Relaxed structures: P63/mmc Ta2AlC(0001) on P-3m1 Ta2C(0001)

1 cell of Ta2AlC(0001) on 1 of Ta2C(0001), with [2-1-10] along [11-20]; the film is strained by +1.1% and +1.1% in the plane and −0.6% along its normal. The learned potential PET-MAD placed the film on the substrate, for up to three pairs of terminations. DFT then relaxed up to 6 Å on each side of the interface, with the rest of the substrate held and the rest of the film rigid, and the same atoms of each slab alone.

The strained slab of P63/mmc Ta2AlC(0001) alone (2 Al, 2 C and 4 Ta atoms), relaxed in r2SCAN+rVV10:
8
Lattice="3.1026 0 0 -1.5513 2.6869 0 0 0 25.6" pbc="T T F"
Ta 1.573 0.9 7.028
C 0.006 0.013 8.213
Ta -0.006 1.811 9.472
Al 1.557 0.908 11.696
Ta 0.006 1.803 13.911
C 0.007 0.012 15.162
Ta 1.556 0.909 16.398
Al 0.008 1.798 18.608
